Relaxed point defects in ScGeTe3 (R-3)

Each is one defect in a periodic cell, named by the atoms that it adds and removes. Nearby atoms may have rearranged, and its site needn't be the most stable one. Unless it was free, the lattice is the bulk crystal's, which may come from another functional.

One Sc vacancy (Ge10Sc9Te30, charge -3), relaxed in r2SCAN+rVV10:
49
Lattice="0 -8.1879 -7.1247 10.6363 -6.1409 0 -3.5454 -10.2348 7.1247" pbc="T T T"
Ge -0.01 -8.194 -5.916
Te 9.419 -16.528 -5.278
Te 6.062 -14.305 -5.293
Te 2.305 -12.208 -5.263
Te 9.378 -12.158 -5.253
Te 5.848 -10.355 -5.266
Te 2.505 -8.198 -5.279
Te 1.268 -14.461 -1.851
Te 8.362 -14.458 -1.936
Te 1.246 -10.118 -1.927
Te 8.299 -10.144 -1.856
Te 4.8 -8.276 -1.89
Te 1.024 -6.115 -1.931
Te 8.159 -18.436 -1.85
Te 4.828 -16.257 -1.85
Te 4.564 -12.249 -1.825
Ge 3.535 -18.404 -1.206
Ge 7.094 -12.385 -1.203
Ge 0.05 -12.235 -1.223
Ge 3.45 -6.151 -1.214
Sc 7.113 -20.444 0.023
Sc -0.002 -16.378 -0.028
Sc 7.204 -16.303 -0.023
Sc 3.571 -14.31 0.011
Sc 3.431 -10.175 -0.022
Sc 7.074 -8.218 0.02
Sc -0.01 -4.211 -0.017
Sc 3.53 -2.083 0.008
Ge 3.565 -18.427 1.192
Ge -0.039 -12.215 1.184
Ge 7.196 -12.226 1.197
Ge 3.532 -6.222 1.19
Te 6.063 -18.364 1.845
Te -1.212 -14.466 1.821
Te 5.887 -14.404 1.847
Te 5.77 -10.136 1.838
Te 2.285 -16.275 1.87
Te 2.478 -12.28 1.854
Te 2.325 -8.329 1.923
Te -1.004 -6.119 1.9
Te -1.329 -10.184 1.981
Te 4.592 -16.394 5.267
Te 1.253 -14.223 5.285
Te -2.308 -12.431 5.261
Te 4.821 -12.374 5.255
Te 1.033 -10.263 5.261
Te -2.321 -8.065 5.259
Ge 7.101 -16.399 5.933
Sc 3.545 -14.332 7.105

One Sc vacancy (Ge10Sc9Te30, charge -2, atomic moments summing to 0.6 μB), relaxed in r2SCAN+rVV10:
49
Lattice="0 -8.1879 -7.1247 10.6363 -6.1409 0 -3.5454 -10.2348 7.1247" pbc="T T T"
Ge -0.005 -8.191 -5.924
Te 9.409 -16.516 -5.278
Te 6.068 -14.31 -5.284
Te 2.299 -12.217 -5.263
Te 9.378 -12.16 -5.261
Te 5.851 -10.355 -5.266
Te 2.503 -8.195 -5.273
Te 8.349 -14.464 -1.96
Te 8.158 -18.432 -1.869
Te 4.808 -16.248 -1.853
Te 1.293 -10.138 -1.939
Te 8.308 -10.144 -1.868
Te 4.8 -8.289 -1.895
Te 0.996 -6.157 -1.905
Te 1.261 -14.444 -1.843
Te 4.57 -12.248 -1.824
Ge 3.532 -18.406 -1.21
Ge 7.104 -12.378 -1.221
Ge 0.036 -12.228 -1.206
Ge 3.455 -6.178 -1.191
Sc 7.104 -20.448 0.012
Sc 0 -16.372 -0.017
Sc 7.179 -16.31 -0.037
Sc 3.564 -14.31 0.02
Sc 3.462 -10.186 -0.007
Sc 7.076 -8.21 0.007
Sc -0.011 -4.18 -0.02
Sc 3.533 -2.079 0.015
Ge 3.558 -18.419 1.187
Ge -0.031 -12.195 1.201
Ge 7.196 -12.249 1.19
Ge 3.539 -6.23 1.214
Te 6.056 -18.377 1.839
Te -1.223 -14.443 1.839
Te 5.794 -10.145 1.84
Te 2.284 -16.269 1.88
Te 5.887 -14.411 1.854
Te 2.481 -12.275 1.871
Te -0.99 -6.122 1.883
Te -1.325 -10.127 1.95
Te 2.367 -8.353 1.96
Te -2.291 -12.411 5.239
Te 4.812 -12.376 5.24
Te 4.58 -16.39 5.252
Te 1.223 -14.242 5.283
Te 1.028 -10.257 5.268
Te -2.321 -8.07 5.264
Ge 7.085 -16.397 5.926
Sc 3.542 -14.331 7.103

One Ge vacancy (Ge9Sc10Te30, charge -2), relaxed in r2SCAN+rVV10:
49
Lattice="0 -8.1879 -7.1247 10.6363 -6.1409 0 -3.5454 -10.2348 7.1247" pbc="T T T"
Sc 3.531 -10.233 -7.11
Te 9.516 -12.444 -5.613
Te 2.243 -8.177 -5.57
Te 9.355 -16.503 -5.336
Te 5.879 -10.374 -5.265
Te 6.063 -14.315 -5.248
Te 2.29 -12.158 -5.199
Te 8.121 -18.407 -1.909
Te 4.777 -16.267 -1.866
Te 1.296 -14.435 -1.904
Te 8.352 -14.442 -1.893
Te 4.609 -12.298 -1.853
Te 1.225 -10.123 -1.892
Te 8.344 -10.137 -1.918
Te 4.817 -8.284 -1.889
Te 1.006 -6.111 -1.844
Ge 3.528 -18.453 -1.231
Ge -0.015 -12.303 -1.236
Ge 7.111 -12.28 -1.181
Ge 3.514 -6.153 -1.202
Sc 7.095 -20.509 -0.053
Sc 3.552 -10.219 -0.053
Sc -0.024 -16.414 -0.037
Sc 7.099 -16.392 -0.023
Sc 3.545 -14.336 0.016
Sc 0.007 -8.178 -0.01
Sc 7.186 -8.186 0.048
Sc -0.07 -3.999 0.082
Ge 3.56 -18.438 1.171
Ge -0.017 -12.31 1.164
Ge 7.114 -12.26 1.222
Ge 3.574 -6.088 1.199
Te 6.064 -18.453 1.836
Te 5.869 -14.455 1.848
Te 2.485 -12.27 1.826
Te 2.331 -8.288 1.836
Te 2.287 -16.282 1.854
Te -1.259 -14.466 1.861
Te -1.256 -10.149 1.859
Te 5.763 -10.147 1.874
Te -1.026 -6.21 1.89
Te 1.191 -14.218 5.208
Te 4.792 -12.396 5.178
Te 1.043 -10.257 5.21
Te -2.299 -8.079 5.246
Te 4.775 -16.387 5.416
Te -2.405 -12.216 5.475
Ge 7.227 -16.098 6.739
Sc 3.532 -14.353 7.047

One Ge vacancy (Ge9Sc10Te30, charge -4), relaxed in r2SCAN+rVV10:
49
Lattice="0 -8.1879 -7.1247 10.6363 -6.1409 0 -3.5454 -10.2348 7.1247" pbc="T T T"
Te 9.437 -16.417 -5.425
Te 9.438 -12.236 -5.413
Te 2.417 -8.157 -5.441
Te 5.821 -10.38 -5.291
Te 6.067 -14.338 -5.213
Te 2.272 -12.158 -5.206
Te 8.112 -18.406 -1.877
Te 1.289 -14.432 -1.878
Te 8.354 -14.438 -1.873
Te 1.227 -10.124 -1.864
Te 8.335 -10.121 -1.93
Te 4.788 -8.291 -1.886
Te 1.047 -6.158 -1.855
Te 4.759 -16.281 -1.841
Te 4.603 -12.306 -1.837
Ge 3.506 -18.485 -1.205
Ge -0.027 -12.302 -1.216
Ge 7.115 -12.262 -1.195
Ge 3.56 -6.106 -1.214
Sc 7.101 -20.565 0.014
Ge -3.541 -18.42 0.001
Sc -0.074 -16.411 -0.013
Sc 7.081 -16.401 -0.009
Sc 3.528 -14.348 0.03
Sc 3.565 -10.212 -0.036
Sc 0.011 -8.159 0.003
Sc 7.168 -8.15 -0.001
Sc -0.004 -3.995 -0.027
Ge 3.53 -18.457 1.202
Ge -0.021 -12.301 1.188
Ge 7.119 -12.259 1.209
Ge 3.587 -6.075 1.193
Te 6.043 -18.405 1.843
Te 2.49 -12.254 1.832
Te 2.335 -8.278 1.833
Te 2.302 -16.272 1.873
Te -1.24 -14.444 1.919
Te 5.865 -14.437 1.859
Te -1.261 -10.126 1.867
Te 5.807 -10.127 1.87
Te -1.019 -6.152 1.869
Te 4.824 -12.401 5.197
Te 1.026 -10.224 5.201
Te 1.272 -14.187 5.275
Te 4.675 -16.406 5.426
Te -2.343 -12.326 5.399
Te -2.342 -8.146 5.417
Sc 3.637 -14.384 7.116
Sc -0.089 -12.229 7.116

One Ge vacancy (Ge9Sc10Te30, charge -1, atomic moments summing to 0.6 μB), relaxed in r2SCAN+rVV10:
49
Lattice="0 -8.1879 -7.1247 10.6363 -6.1409 0 -3.5454 -10.2348 7.1247" pbc="T T T"
Sc 3.542 -10.233 -7.101
Te 9.507 -12.442 -5.59
Te 2.238 -8.18 -5.545
Te 9.321 -16.582 -5.325
Te 6.05 -14.319 -5.26
Te 5.881 -10.379 -5.256
Te 2.285 -12.17 -5.206
Te 8.137 -18.401 -1.918
Te 4.776 -16.275 -1.876
Te 1.296 -14.438 -1.906
Te 8.355 -14.433 -1.886
Te 4.601 -12.293 -1.853
Te 1.228 -10.105 -1.883
Te 8.346 -10.135 -1.925
Te 4.8 -8.283 -1.914
Te 1.018 -6.134 -1.875
Ge 3.528 -18.465 -1.232
Ge -0.004 -12.303 -1.232
Ge 7.105 -12.274 -1.194
Ge 3.519 -6.143 -1.202
Sc 7.095 -20.509 -0.046
Sc -0.016 -16.413 -0.027
Sc 7.093 -16.389 -0.03
Sc 3.549 -14.344 0.007
Sc 3.546 -10.221 -0.042
Sc 0.002 -8.181 0.004
Sc 7.113 -8.173 -0.021
Sc -0.015 -4.069 0.01
Ge 3.563 -18.442 1.17
Ge -0.009 -12.295 1.169
Ge 7.104 -12.264 1.208
Ge 3.561 -6.105 1.2
Te 6.069 -18.45 1.833
Te 5.864 -14.457 1.848
Te 2.497 -12.275 1.828
Te 2.318 -8.298 1.849
Te 2.293 -16.286 1.856
Te -1.256 -14.455 1.865
Te -1.264 -10.136 1.866
Te 5.819 -10.117 1.889
Te -1.04 -6.144 1.919
Te 1.187 -14.204 5.204
Te 4.802 -12.406 5.173
Te 1.038 -10.258 5.212
Te -2.294 -8.08 5.251
Te 4.807 -16.393 5.437
Te -2.429 -12.191 5.502
Ge -3.389 -9.927 6.768
Sc 3.525 -14.344 7.045

One Ge vacancy (Ge9Sc10Te30, charge -3, atomic moments summing to 0.6 μB), relaxed in r2SCAN+rVV10:
49
Lattice="0 -8.1879 -7.1247 10.6363 -6.1409 0 -3.5454 -10.2348 7.1247" pbc="T T T"
Sc 3.499 -10.203 -7.115
Ge 0.002 -8.185 -7.123
Te 9.46 -12.3 -5.459
Te 2.356 -8.176 -5.456
Te 9.452 -16.387 -5.417
Te 5.851 -10.365 -5.264
Te 6.066 -14.325 -5.223
Te 2.286 -12.162 -5.202
Te 8.117 -18.405 -1.894
Te 1.286 -14.435 -1.882
Te 8.354 -14.435 -1.88
Te 1.225 -10.119 -1.869
Te 8.345 -10.124 -1.915
Te 4.801 -8.29 -1.88
Te 4.768 -16.275 -1.848
Te 4.602 -12.299 -1.839
Te 1.039 -6.143 -1.849
Ge 3.515 -18.472 -1.214
Ge -0.024 -12.301 -1.22
Ge 7.112 -12.268 -1.191
Ge 3.549 -6.124 -1.202
Sc 7.104 -20.547 -0.018
Sc -0.072 -16.409 -0.024
Sc 7.088 -16.396 -0.011
Sc 3.535 -14.345 0.026
Sc 3.558 -10.216 -0.034
Sc 0.005 -8.167 0.005
Sc 7.165 -8.152 0.011
Sc -0.009 -4.012 0.008
Ge 3.545 -18.44 1.19
Ge -0.021 -12.295 1.182
Ge 7.116 -12.261 1.212
Ge 3.581 -6.088 1.202
Te 6.053 -18.42 1.842
Te 2.488 -12.262 1.832
Te 2.329 -8.283 1.839
Te 2.29 -16.275 1.868
Te -1.249 -14.441 1.904
Te 5.866 -14.442 1.862
Te -1.261 -10.127 1.872
Te 5.809 -10.126 1.872
Te -1.024 -6.156 1.885
Te 4.811 -12.398 5.19
Te 1.031 -10.234 5.21
Te 1.243 -14.198 5.251
Te 4.735 -16.386 5.445
Te -2.365 -12.26 5.448
Te -2.361 -8.177 5.411
Sc 3.595 -14.359 7.099

One Te vacancy (Ge10Sc10Te29, charge +2), relaxed in r2SCAN+rVV10:
49
Lattice="0 -8.1879 -7.1247 10.6363 -6.1409 0 -3.5454 -10.2348 7.1247" pbc="T T T"
Sc 3.569 -10.178 -7.014
Ge 0.4 -8.855 -6.287
Te 6.066 -14.317 -5.297
Te 5.963 -10.455 -5.258
Te 9.326 -16.522 -5.192
Te 2.28 -12.17 -5.219
Te 2.591 -8.115 -5.204
Te 8.205 -18.264 -1.968
Te 4.801 -16.283 -1.864
Te 1.283 -14.437 -1.918
Te 8.349 -14.419 -1.873
Te 4.571 -12.299 -1.856
Te 1.281 -10.08 -1.886
Te 8.313 -10.141 -1.86
Te 4.793 -8.277 -1.906
Te 0.945 -6.114 -1.869
Ge 3.58 -18.459 -1.17
Ge 0.063 -12.263 -1.214
Ge 7.058 -12.299 -1.161
Ge 3.453 -6.157 -1.219
Sc 7.278 -20.229 -0.188
Sc 0.078 -16.364 -0.038
Sc 7.089 -16.309 0.017
Sc 3.561 -14.344 0.02
Sc 3.543 -10.24 0.003
Sc 0.009 -8.201 0.025
Sc 7.042 -8.239 0.004
Sc -0.079 -4.134 0.082
Ge 3.603 -18.466 1.222
Ge 0.024 -12.258 1.188
Ge 7.094 -12.28 1.237
Ge 3.541 -6.118 1.181
Te 6.128 -18.505 1.847
Te -1.238 -14.456 1.826
Te 2.291 -16.327 1.91
Te 5.833 -14.454 1.914
Te 2.521 -12.293 1.879
Te -1.255 -10.138 1.909
Te 5.825 -10.127 1.93
Te 2.326 -8.292 1.888
Te -1.048 -6.2 1.918
Te 4.454 -16.413 5.192
Te 1.038 -14.159 5.162
Te -2.219 -7.983 5.194
Te 4.862 -12.471 5.337
Te 1.084 -10.272 5.263
Te -2.4 -12.214 5.482
Ge 6.878 -16.04 5.882
Sc 3.241 -14.348 6.915

One interstitial Sc atom (Ge10Sc11Te30, charge +2, atomic moments summing to 0.6 μB), relaxed in r2SCAN+rVV10:
51
Lattice="0 -8.1879 -7.1247 10.6363 -6.1409 0 -3.5454 -10.2348 7.1247" pbc="T T T"
Ge -0.078 -8.204 -5.927
Te 2.279 -12.194 -5.313
Te 5.88 -10.34 -5.311
Te 2.488 -8.154 -5.322
Te 9.412 -16.539 -5.215
Te 6.107 -14.325 -5.244
Te 9.38 -12.166 -5.213
Sc 3.551 -10.235 -3.567
Te 8.109 -18.438 -1.896
Te 4.781 -16.268 -1.864
Te 1.319 -14.463 -1.936
Te 8.35 -14.448 -1.922
Te 8.318 -10.076 -1.916
Te 0.985 -6.146 -1.892
Te 4.606 -12.32 -1.814
Te 1.214 -10.129 -1.827
Te 4.815 -8.269 -1.821
Ge 3.525 -18.443 -1.205
Ge -0.036 -12.388 -1.215
Ge 7.171 -12.269 -1.21
Ge 3.468 -6.08 -1.212
Sc 0.019 -16.314 -0.065
Sc -0.05 -4.082 -0.065
Sc 7.088 -20.466 0.008
Sc 7.098 -16.381 -0.017
Sc -0.043 -8.13 0.028
Sc 3.532 -14.39 0.06
Sc 3.527 -10.231 0.108
Sc 7.144 -8.197 0.056
Ge 3.586 -18.319 1.202
Ge 0.026 -12.258 1.192
Ge 7.083 -12.262 1.196
Ge 3.623 -6.198 1.204
Te 6.076 -18.408 1.887
Te 2.232 -16.248 1.929
Te -1.233 -14.431 1.852
Te 5.865 -14.44 1.869
Te 2.521 -12.3 1.882
Te -1.252 -10.115 1.86
Te 5.836 -10.112 1.917
Te 2.263 -8.297 1.883
Te -1.056 -6.108 1.88
Te 4.604 -16.405 5.236
Te 1.285 -14.22 5.229
Te -2.289 -12.403 5.196
Te 1.03 -10.213 5.235
Te -2.311 -8.072 5.245
Te 4.801 -12.401 5.255
Ge 7.104 -16.391 5.917
Sc 0.02 -12.287 7.005
Sc 3.589 -14.386 7.086

One interstitial Ge atom (Ge11Sc10Te30, charge +4), loosely relaxed in r2SCAN+rVV10:
51
Lattice="0 -8.1879 -7.1247 10.6363 -6.1409 0 -3.5454 -10.2348 7.1247" pbc="T T T"
Ge -0.151 -8.324 -6.022
Te 6.049 -14.286 -5.325
Te 2.216 -12.107 -5.288
Te 5.782 -10.381 -5.322
Te 9.239 -16.527 -5.185
Te 2.378 -8.186 -5.156
Te 9.317 -12.23 -5.11
Ge 1.198 -5.962 -4.243
Te 4.754 -8.361 -1.97
Te 8.015 -18.427 -1.91
Te 4.732 -16.239 -1.937
Te 1.276 -14.503 -1.943
Te 8.31 -14.46 -1.876
Te 4.537 -12.298 -1.886
Te 8.272 -10.143 -1.917
Te 1.144 -10.241 -1.744
Te 1.042 -6.157 -1.619
Ge -0.143 -12.473 -1.273
Ge 3.496 -18.411 -1.237
Ge 7.028 -12.31 -1.196
Ge 3.662 -6.187 -1.166
Sc 6.955 -20.432 -0.078
Sc 0.023 -16.425 -0.118
Sc 6.982 -16.375 -0.02
Sc 3.545 -14.347 0.008
Sc 3.556 -10.26 0.011
Sc 7.006 -8.213 -0.047
Sc -0.153 -3.955 0.01
Sc -0.147 -8.32 0.092
Ge 0.218 -11.873 1.081
Ge 3.488 -18.435 1.159
Ge 7.082 -12.265 1.2
Ge 3.523 -6.069 1.232
Te -1.182 -14.27 1.593
Te 2.289 -8.266 1.832
Te -1.031 -6.114 1.826
Te 5.979 -18.462 1.859
Te 2.204 -16.306 1.875
Te 5.829 -14.448 1.902
Te 2.593 -12.271 1.926
Te 5.82 -10.111 1.895
Te -1.398 -10.094 1.978
Te 1.157 -14.219 5.067
Te 4.517 -16.378 5.21
Te -2.336 -12.365 5.223
Te 4.735 -12.394 5.176
Te 0.99 -10.28 5.194
Te -2.353 -8.037 5.226
Ge 7.018 -16.331 5.818
Sc 3.381 -14.304 6.949
Sc 0.012 -12.375 7.001

One interstitial Ge atom (Ge11Sc10Te30, charge -2), loosely relaxed in r2SCAN+rVV10:
51
Lattice="0 -8.1879 -7.1247 10.6363 -6.1409 0 -3.5454 -10.2348 7.1247" pbc="T T T"
Ge 9.037 -12.781 -5.998
Ge -0.057 -8.478 -5.994
Te 5.9 -10.359 -5.409
Te 2.436 -8.154 -5.357
Te 6.551 -14.034 -5.31
Te 2.238 -12.062 -5.3
Te 9.371 -16.738 -5.246
Te 10.006 -11.326 -4.283
Te 4.767 -16.207 -1.957
Te 1.254 -14.422 -1.938
Te 8.41 -14.373 -1.931
Te 4.577 -12.264 -1.878
Te 1.229 -10.081 -1.934
Te 8.124 -18.516 -1.821
Te 8.263 -10.056 -1.742
Te 4.787 -8.242 -1.732
Te 1.26 -6.256 -1.619
Ge 3.495 -18.387 -1.33
Ge 0.008 -12.252 -1.255
Ge 7.074 -12.278 -1.183
Ge 3.64 -6.192 -0.496
Sc 7.116 -16.328 -0.151
Sc -0.079 -16.387 -0.124
Sc 3.541 -14.329 -0.033
Sc 3.512 -10.21 -0.002
Sc -0.002 -8.229 0.049
Sc 0.026 -4.181 -0.021
Sc 7.063 -8.111 0.064
Sc 6.958 -20.508 0.198
Ge 3.503 -18.375 1.07
Ge 0.085 -12.235 1.14
Ge 7.087 -12.23 1.218
Te 5.98 -18.16 1.741
Te 2.187 -16.277 1.787
Te -1.145 -14.405 1.768
Te 5.871 -14.446 1.803
Te -1.33 -10.174 1.847
Te 2.205 -8.431 1.842
Te 2.57 -12.313 1.858
Te 5.794 -10.082 1.906
Te -1.059 -6.202 1.891
Ge 3.712 -6.128 2.056
Te 4.536 -16.467 5.097
Te -2.275 -12.531 5.08
Te 4.872 -12.292 5.14
Te 1.044 -14.343 5.233
Te 0.977 -10.253 5.167
Te -2.457 -8.13 5.309
Ge 7.042 -16.582 5.847
Sc 3.408 -14.239 6.713
Sc -0.04 -12.312 7.065

One interstitial Ge atom (Ge11Sc10Te30, charge +3, atomic moments summing to 0.7 μB), relaxed in r2SCAN+rVV10:
51
Lattice="0 -8.1879 -7.1247 10.6363 -6.1409 0 -3.5454 -10.2348 7.1247" pbc="T T T"
Ge -0.116 -8.292 -6.059
Te 6.053 -14.299 -5.282
Te 2.238 -12.126 -5.256
Te 5.795 -10.384 -5.319
Te 2.435 -8.206 -5.298
Te 9.257 -16.472 -5.166
Te 9.329 -12.192 -5.226
Ge 1.21 -6.004 -4.175
Te 1.258 -14.433 -1.952
Te 8.064 -18.401 -1.916
Te 4.731 -16.245 -1.93
Te 8.323 -14.44 -1.86
Te 4.547 -12.287 -1.88
Te 8.284 -10.137 -1.877
Te 4.757 -8.344 -1.95
Te 1.19 -10.115 -1.847
Te 1.002 -6.155 -1.487
Ge 3.496 -18.427 -1.261
Ge -0.072 -12.323 -1.286
Ge 7.034 -12.301 -1.171
Ge 3.626 -6.193 -1.124
Sc 0.023 -16.417 -0.168
Sc 6.974 -20.429 -0.116
Sc 6.989 -16.372 -0.033
Sc 3.53 -14.337 -0.012
Sc 3.534 -10.245 -0.005
Sc 7.005 -8.219 -0.015
Sc -0.131 -8.324 0.13
Sc -0.151 -3.962 0.082
Ge 3.486 -18.439 1.135
Ge 0.141 -11.987 1.115
Ge 7.062 -12.266 1.225
Ge 3.535 -6.098 1.273
Te -1.185 -14.302 1.533
Te 5.979 -18.456 1.828
Te 2.203 -16.301 1.834
Te 5.805 -14.454 1.884
Te 2.553 -12.271 1.9
Te 5.794 -10.111 1.908
Te 2.291 -8.289 1.877
Te -1.068 -6.126 1.885
Te -1.404 -10.133 1.985
Te 1.141 -14.243 5.1
Te 4.498 -16.404 5.208
Te -2.349 -12.418 5.22
Te 4.733 -12.41 5.161
Te 0.996 -10.293 5.17
Te -2.367 -8.065 5.196
Ge 7.01 -16.374 5.784
Sc 3.391 -14.327 6.971
Sc -0.004 -12.363 7.023

One interstitial Ge atom (Ge11Sc10Te30, charge -1, atomic moments summing to 0.6 μB), loosely relaxed in r2SCAN+rVV10:
51
Lattice="0 -8.1879 -7.1247 10.6363 -6.1409 0 -3.5454 -10.2348 7.1247" pbc="T T T"
Ge 9.04 -12.729 -5.985
Ge -0.046 -8.427 -5.953
Te 5.89 -10.357 -5.399
Te 2.322 -12.137 -5.254
Te 2.454 -8.178 -5.325
Te 9.4 -16.708 -5.216
Te 6.344 -14.109 -5.249
Te 9.945 -11.276 -4.239
Te 4.771 -16.187 -1.946
Te 1.251 -14.425 -1.908
Te 8.414 -14.383 -1.907
Te 4.579 -12.273 -1.861
Te 1.226 -10.103 -1.886
Te 8.105 -18.504 -1.821
Te 4.847 -8.316 -1.845
Te 8.284 -10.092 -1.696
Te 1.192 -6.264 -1.679
Ge 3.508 -18.374 -1.316
Ge -0.02 -12.275 -1.222
Ge 7.068 -12.307 -1.144
Ge 3.669 -6.188 -0.958
Sc -0.076 -16.377 -0.096
Sc 7.103 -16.331 -0.119
Sc 3.538 -14.335 -0.004
Sc 3.533 -10.221 -0.001
Sc 0.048 -4.183 0.032
Sc 0.01 -8.237 0.083
Sc 7.075 -8.128 0.086
Sc 6.956 -20.5 0.183
Ge 3.507 -18.368 1.086
Ge 0.055 -12.245 1.172
Ge 7.089 -12.251 1.256
Ge 3.711 -6.137 1.47
Te 5.985 -18.17 1.77
Te 2.188 -16.275 1.815
Te 5.859 -14.455 1.847
Te -1.176 -14.422 1.801
Te 2.549 -12.277 1.862
Te -1.31 -10.16 1.885
Te 5.8 -10.092 1.914
Te 2.295 -8.348 1.885
Te -1.048 -6.201 1.918
Te 1.091 -14.255 5.109
Te -2.295 -12.52 5.13
Te 4.54 -16.476 5.157
Te 4.837 -12.312 5.174
Te 0.984 -10.237 5.189
Te -2.437 -8.116 5.31
Ge 7.053 -16.544 5.884
Sc 3.386 -14.272 6.779
Sc -0.027 -12.293 7.073

One interstitial Te atom (Ge10Sc10Te31, charge +2), loosely relaxed in r2SCAN+rVV10:
51
Lattice="0 -8.1879 -7.1247 10.6363 -6.1409 0 -3.5454 -10.2348 7.1247" pbc="T T T"
Ge 0.155 -8.254 -6.224
Te 9.35 -12.118 -5.667
Te 6.09 -14.297 -5.306
Te 2.271 -12.171 -5.315
Te 5.805 -10.421 -5.332
Te 2.553 -8.187 -5.333
Te 9.168 -14.21 -3.727
Te 8.16 -18.253 -1.909
Te 1.276 -14.384 -1.903
Te 8.324 -10.15 -1.933
Te 4.809 -8.366 -1.91
Te 1.018 -6.324 -1.907
Te 4.775 -16.235 -1.804
Te 4.519 -12.317 -1.846
Te 1.22 -10.043 -1.775
Ge 3.533 -18.444 -1.238
Ge 0.013 -12.248 -1.157
Ge 3.531 -6.218 -1.233
Te 8.251 -14.317 -1.134
Ge 6.908 -12.053 -0.988
Sc 7.233 -20.364 -0.19
Sc 0.086 -4.211 -0.178
Sc 0.034 -16.381 -0.09
Sc 7.057 -8.2 -0.053
Sc 3.543 -10.25 0.049
Sc 3.501 -14.336 0.076
Sc 6.928 -16.523 0.165
Sc 0.14 -8.195 0.288
Ge 3.501 -18.47 1.159
Ge 0 -12.274 1.242
Ge 3.579 -6.118 1.155
Ge 7.079 -12.174 1.404
Te 9.468 -8.431 1.666
Te -1.246 -14.48 1.797
Te 5.995 -18.582 1.892
Te 2.256 -16.323 1.89
Te 5.828 -14.409 1.931
Te 2.497 -12.272 1.922
Te -1.008 -6.007 1.934
Te -1.31 -10.161 1.957
Te 5.797 -10.027 2.008
Te 2.424 -8.283 2.003
Te 4.524 -16.414 5.133
Te 1.131 -14.259 5.107
Te -2.283 -12.445 5.089
Te -2.264 -8.073 5.137
Te 4.838 -12.382 5.187
Te 1.046 -10.248 5.175
Ge 7.057 -16.407 5.632
Sc 3.397 -14.335 6.912
Sc -0.005 -12.295 7.033

One interstitial Te atom (Ge10Sc10Te31, charge +4), relaxed in r2SCAN+rVV10:
51
Lattice="0 -8.1879 -7.1247 10.6363 -6.1409 0 -3.5454 -10.2348 7.1247" pbc="T T T"
Ge -0.12 -8.215 -5.981
Te 2.306 -12.227 -5.393
Te 5.894 -10.323 -5.433
Te 2.454 -8.144 -5.413
Te 9.448 -16.552 -5.186
Te 6.117 -14.315 -5.233
Te 9.365 -12.178 -5.238
Te 3.55 -10.238 -3.566
Te 8.118 -18.426 -1.888
Te 4.79 -16.25 -1.854
Te 1.357 -14.423 -1.941
Te 8.365 -14.433 -1.896
Te 8.285 -10.059 -1.949
Te 0.977 -6.157 -1.905
Te 4.643 -12.329 -1.719
Te 1.196 -10.152 -1.7
Te 4.789 -8.243 -1.741
Ge 3.517 -18.437 -1.257
Ge -0.053 -12.423 -1.157
Ge 7.216 -12.254 -1.152
Ge 3.434 -6.038 -1.21
Sc 0.031 -16.281 -0.128
Sc -0.096 -4.062 -0.113
Sc 7.09 -20.469 -0.008
Sc 7.099 -16.378 -0.001
Sc 3.516 -14.421 0.124
Sc 7.195 -8.219 0.101
Sc -0.06 -8.092 0.086
Sc 3.528 -10.244 0.223
Ge 3.593 -18.283 1.147
Ge 0.03 -12.268 1.247
Ge 3.662 -6.241 1.194
Ge 7.082 -12.243 1.254
Te -1.243 -14.454 1.846
Te 6.058 -18.422 1.873
Te 2.191 -16.282 1.939
Te 5.88 -14.441 1.895
Te -1.244 -10.112 1.89
Te -1.043 -6.065 1.901
Te 2.515 -12.331 1.955
Te 5.855 -10.091 1.974
Te 2.266 -8.263 1.953
Te -2.307 -12.421 5.139
Te 4.591 -16.447 5.212
Te 1.287 -14.253 5.159
Te 4.795 -12.403 5.224
Te 1.033 -10.178 5.162
Te -2.328 -8.074 5.216
Ge 7.104 -16.409 5.861
Sc 0.022 -12.273 6.89
Sc 3.612 -14.424 7.028

One interstitial Te atom (Ge10Sc10Te31, charge +1, atomic moments summing to 0.6 μB), relaxed in r2SCAN+rVV10:
51
Lattice="0 -8.1879 -7.1247 10.6363 -6.1409 0 -3.5454 -10.2348 7.1247" pbc="T T T"
Ge 0.093 -8.269 -6.166
Te 5.801 -10.441 -5.36
Te 2.526 -8.191 -5.352
Te 6.192 -14.285 -5.257
Te 2.276 -12.183 -5.321
Te 9.094 -13.82 -3.624
Te 8.157 -18.202 -1.925
Te 1.269 -14.388 -1.894
Te 8.305 -10.21 -1.929
Te 4.822 -8.359 -1.898
Te 1.009 -6.33 -1.923
Te 4.775 -16.232 -1.79
Te 4.533 -12.325 -1.821
Te 1.223 -10.046 -1.776
Ge 3.526 -18.44 -1.25
Ge 0.007 -12.242 -1.162
Ge 3.518 -6.216 -1.206
Te 8.234 -14.407 -1.091
Ge 6.93 -12.129 -0.951
Sc 7.251 -20.35 -0.265
Sc 0.053 -4.206 -0.154
Sc 0.015 -16.389 -0.096
Sc 7.098 -8.206 -0.051
Sc 3.551 -10.236 0.044
Sc 3.496 -14.334 0.087
Sc 6.901 -16.546 0.214
Sc 0.141 -8.196 0.286
Ge 3.497 -18.49 1.148
Ge -0.01 -12.287 1.236
Ge 3.665 -6.104 1.174
Te 5.858 -22.307 1.257
Ge 7.07 -12.178 1.437
Te 9.483 -8.426 1.658
Te -1.267 -14.487 1.779
Te 5.986 -18.629 1.896
Te 2.245 -16.338 1.879
Te 2.487 -12.27 1.915
Te 5.801 -14.415 1.963
Te -1.3 -10.179 1.977
Te 5.799 -10.014 2.005
Te 2.443 -8.267 1.989
Te -1.013 -6.041 1.956
Te 4.545 -16.446 5.115
Te 1.134 -14.269 5.094
Te -2.289 -12.47 5.087
Te 4.82 -12.354 5.129
Te -2.259 -8.091 5.113
Te 1.038 -10.249 5.175
Ge 7.076 -16.428 5.68
Sc 3.414 -14.34 6.861
Sc -0.021 -12.315 7.023
